Relaxed crystal structures

LaTiO2N (I212121), relaxed in r2SCANh:
{"group": "I2_12_12_1", "cell": {"a": 5.6, "b": 5.614, "c": 7.761}, "sites": [["La", "4b", 0.25, 0.0069, 0], ["Ti", "4a", 0.73, 0, 0.25], ["O", "4b", 0.25, 0.5713, 0], ["O", "4c", 0, 0.25, 0.2072], ["N", "4c", 0, 0.25, 0.7844]]}
